Relaxed structures: Fm-3m CoSi2(110) on P-421c Pd4S(100)

3 cells of CoSi2(110) on 2 of Pd4S(100), with [001] along [010]; the film is strained by −0.5% and −3.2% in the plane and +1.7% along its normal. The learned potential PET-MAD placed the film on the substrate, for up to three pairs of terminations. DFT then relaxed up to 6 Å on each side of the interface, with the rest of the substrate held and the rest of the film rigid, and the same atoms of each slab alone.

The interface (21 Co, 40 Pd, 10 S and 42 Si atoms), relaxed in r2SCAN+rVV10:
113
Lattice="5.1356 0 0 0 11.1986 0 0 0 38.4" pbc="T T F"
S 2.715 3.042 6.723
S 2.715 8.642 6.723
Pd 3.873 4.874 7.604
Pd 3.873 10.473 7.604
Pd 4.485 2.087 7.822
Pd 4.485 7.686 7.822
Pd 1.921 1.226 8.001
Pd 1.921 6.825 8.001
Pd 1.306 4.008 8.275
Pd 1.306 9.607 8.275
S 0.151 0.277 9.14
S 0.151 5.876 9.14
Pd 3.543 3.659 9.976
Pd 3.543 9.258 9.976
Pd 3.391 0.851 10.408
Pd 3.391 6.45 10.408
Pd 0.799 2.11 10.562
Pd 0.799 7.71 10.562
Pd 1.077 4.847 10.992
Pd 1.077 10.447 10.992
S 2.591 2.806 11.834
S 2.591 8.405 11.834
Pd 3.944 4.717 12.524
Pd 3.944 10.317 12.524
Pd 4.378 1.918 12.959
Pd 4.378 7.517 12.959
Pd 1.81 0.882 13.143
Pd 1.81 6.481 13.143
Pd 1.38 3.71 13.562
Pd 1.346 9.274 13.583
S 0.016 11.184 14.291
S 0.003 5.652 14.379
Pd 3.836 3.757 15.084
Pd 3.765 9.252 15.058
Pd 3.298 0.769 15.464
Pd 3.224 6.483 15.562
Pd 0.73 1.868 15.691
Pd 0.621 7.439 15.926
Pd 1.188 4.697 16.193
Pd 1.079 10.296 16.194
S 2.644 2.703 16.665
S 2.471 8.491 16.744
Pd 3.802 10.165 17.788
Pd 3.799 4.493 17.86
Pd 4.256 1.617 17.973
Pd 3.751 7.283 18.259
Pd 1.594 0.58 18.422
Pd 1.222 3.288 18.533
Pd 1.175 6.047 18.727
Pd 1.071 8.943 18.774
Si 5.021 11.121 20.033
Co 3.657 5.542 20.181
Co 3.728 9.215 20.18
Co 3.579 1.795 20.287
Si 4.906 3.661 20.334
Si 5.028 7.364 20.338
Si 2.361 7.415 20.374
Si 2.442 11.035 20.415
Si 2.394 3.704 20.452
Co 1.039 11.111 22.127
Si 2.342 1.787 22.208
Si 4.876 1.78 22.166
Co 1.043 3.672 22.214
Si 2.38 5.526 22.195
Si 4.886 5.529 22.183
Co 1.082 7.377 22.216
Si 2.387 9.244 22.172
Si 4.898 9.249 22.175
Co 3.615 1.775 24.092
Si 2.327 3.65 24.11
Si 4.906 3.64 24.106
Co 3.628 5.517 24.092
Si 2.335 7.384 24.124
Si 4.921 7.39 24.1
Co 3.62 9.256 24.08
Si 2.31 11.115 24.079
Si 4.919 11.119 24.072
Si 2.347 1.783 26.001
Si 4.889 1.782 26
Co 1.051 3.649 26
Si 2.347 5.516 26.001
Si 4.889 5.515 26
Co 1.051 7.382 26
Si 2.347 9.249 26.001
Si 4.889 9.248 26
Co 1.051 11.115 26
Co 3.617 1.779 27.928
Si 2.328 3.647 27.875
Si 4.908 3.647 27.872
Co 3.617 5.512 27.928
Si 2.328 7.379 27.875
Si 4.908 7.38 27.872
Co 3.617 9.245 27.928
Si 2.328 11.112 27.875
Si 4.908 11.113 27.872
Co 1.044 3.648 29.745
Co 1.044 7.381 29.745
Co 1.044 11.114 29.745
Si 2.349 1.783 29.834
Si 4.879 1.783 29.838
Si 2.349 5.516 29.834
Si 4.879 5.516 29.838
Si 2.349 9.249 29.834
Si 4.879 9.249 29.838
Co 3.61 1.784 31.709
Si 2.307 3.651 31.658
Si 4.915 3.652 31.654
Co 3.61 5.517 31.709
Si 2.307 7.383 31.658
Si 4.915 7.385 31.654
Co 3.61 9.25 31.709
Si 2.307 11.116 31.658
Si 4.915 11.118 31.654

The strained slab of Fm-3m CoSi2(110) alone (21 Co and 42 Si atoms), relaxed in r2SCAN+rVV10:
63
Lattice="5.1356 0 0 0 11.1986 0 0 0 25.6" pbc="T T F"
Co 3.616 1.789 7.041
Co 3.616 5.522 7.041
Co 3.616 9.255 7.041
Si 2.313 3.656 7.133
Si 4.921 3.656 7.134
Si 2.313 7.389 7.133
Si 4.921 7.389 7.134
Si 2.313 11.122 7.133
Si 4.921 11.121 7.134
Si 2.358 1.789 8.959
Si 4.877 1.789 8.957
Co 1.05 3.656 9.018
Si 2.358 5.522 8.959
Si 4.877 5.522 8.957
Co 1.05 7.388 9.018
Si 2.358 9.255 8.959
Si 4.877 9.255 8.957
Co 1.05 11.121 9.018
Co 3.619 1.789 10.877
Si 2.323 3.655 10.904
Si 4.915 3.655 10.905
Co 3.619 5.521 10.877
Si 2.323 7.388 10.904
Si 4.915 7.388 10.905
Co 3.619 9.254 10.877
Si 2.323 11.121 10.904
Si 4.915 11.121 10.905
Si 2.349 1.788 12.8
Si 4.891 1.788 12.8
Co 1.052 3.655 12.8
Si 2.349 5.521 12.8
Si 4.891 5.521 12.8
Co 1.052 7.388 12.8
Si 2.349 9.254 12.8
Si 4.891 9.254 12.8
Co 1.052 11.12 12.8
Co 3.619 1.784 14.727
Si 2.329 3.652 14.675
Si 4.909 3.653 14.671
Co 3.619 5.517 14.727
Si 2.329 7.385 14.675
Si 4.909 7.386 14.671
Co 3.619 9.25 14.727
Si 2.329 11.118 14.675
Si 4.909 11.118 14.671
Co 1.046 3.654 16.544
Co 1.046 7.386 16.544
Co 1.046 11.119 16.544
Si 2.35 1.788 16.633
Si 4.881 1.788 16.637
Si 2.35 5.521 16.633
Si 4.881 5.521 16.637
Si 2.35 9.254 16.633
Si 4.881 9.254 16.637
Co 3.611 1.79 18.509
Si 2.308 3.656 18.458
Si 4.917 3.657 18.453
Co 3.611 5.523 18.509
Si 2.308 7.389 18.458
Si 4.917 7.39 18.453
Co 3.611 9.255 18.509
Si 2.308 11.122 18.458
Si 4.917 11.123 18.453

The interface (21 Co, 40 Pd, 10 S and 42 Si atoms), relaxed in r2SCAN+rVV10:
113
Lattice="5.1356 0 0 0 11.1986 0 0 0 38.4" pbc="T T F"
Pd 3.388 5.065 6.919
Pd 3.388 10.664 6.919
Pd 4.132 2.45 7.321
Pd 4.132 8.049 7.321
Pd 0.961 4.241 7.615
Pd 0.961 9.841 7.615
Pd 1.669 1.624 7.73
Pd 1.669 7.224 7.73
S 4.918 0.487 8.143
S 4.918 6.087 8.143
Pd 3.116 3.959 9.339
Pd 3.116 9.558 9.339
Pd 3.356 1.111 9.816
Pd 3.356 6.71 9.816
Pd 0.556 2.837 10.09
Pd 0.556 8.436 10.09
Pd 0.802 5.594 10.155
Pd 0.802 11.193 10.155
S 2.556 2.82 11.213
S 2.556 8.419 11.213
Pd 3.944 4.717 11.892
Pd 3.944 10.317 11.892
Pd 4.378 1.918 12.326
Pd 4.378 7.517 12.326
Pd 1.81 0.882 12.51
Pd 1.81 6.481 12.51
Pd 1.376 3.682 12.945
Pd 1.376 9.281 12.945
S 5.127 0.067 13.715
S 0.012 5.533 13.725
Pd 3.822 9.35 14.407
Pd 3.782 3.715 14.468
Pd 3.264 0.96 14.886
Pd 3.295 6.43 14.931
Pd 0.699 7.421 15.015
Pd 0.678 1.872 15.186
Pd 1.184 10.282 15.585
Pd 1.223 4.651 15.651
S 2.517 8.388 15.962
S 2.565 2.784 16.222
Pd 3.741 10.467 16.952
Pd 3.991 4.287 17.235
Pd 4.365 7.929 17.32
Pd 1.844 1.081 17.754
Pd 2.285 6.28 17.944
Pd 4.392 1.781 18.091
S 0.031 6.024 18.169
Pd 1.668 8.894 18.207
S 0.285 10.749 18.374
Pd 1.387 3.659 18.771
Co 3.979 7.242 19.98
Co 4.045 11.028 19.994
Si 2.608 1.658 20.065
Co 3.864 3.519 20.081
Si 2.62 5.366 20.153
Si 0.17 9.039 20.155
Si 2.783 9.117 20.248
Si 0.124 1.836 20.254
Si 0.025 5.271 20.293
Co 1.387 1.637 22.006
Si 2.672 3.524 22.039
Co 1.366 5.417 22.013
Si 0.08 7.268 22.01
Si 2.703 7.25 21.99
Co 1.407 9.137 21.998
Si 0.091 10.983 22.008
Si 2.716 11.014 21.973
Si 0.063 3.517 22.084
Si 0.112 1.654 23.93
Si 2.656 1.659 23.924
Co 3.945 3.527 23.931
Si 0.107 5.4 23.941
Si 2.651 5.398 23.924
Co 3.951 7.265 23.9
Si 0.118 9.127 23.917
Si 2.659 9.131 23.925
Co 3.954 10.991 23.897
Co 1.383 1.663 25.826
Si 0.085 3.529 25.825
Si 2.679 3.53 25.826
Co 1.383 5.396 25.826
Si 0.085 7.262 25.825
Si 2.679 7.263 25.826
Co 1.383 9.129 25.826
Si 0.085 10.995 25.825
Si 2.679 10.996 25.826
Si 0.104 1.661 27.697
Si 2.66 1.661 27.7
Si 0.104 5.394 27.697
Si 2.66 5.394 27.7
Si 0.104 9.127 27.697
Si 2.66 9.126 27.7
Co 3.949 3.526 27.753
Co 3.949 7.259 27.753
Co 3.949 10.992 27.753
Co 1.376 1.662 29.57
Co 1.376 5.395 29.57
Co 1.376 9.128 29.57
Si 0.075 3.53 29.663
Si 2.681 3.53 29.659
Si 0.075 7.263 29.663
Si 2.681 7.263 29.659
Si 0.075 10.996 29.663
Si 2.681 10.996 29.659
Si 0.111 1.666 31.479
Si 2.639 1.665 31.483
Co 3.942 3.531 31.534
Si 0.111 5.399 31.479
Si 2.639 5.397 31.483
Co 3.942 7.264 31.534
Si 0.111 9.132 31.479
Si 2.639 9.13 31.483
Co 3.942 10.997 31.534
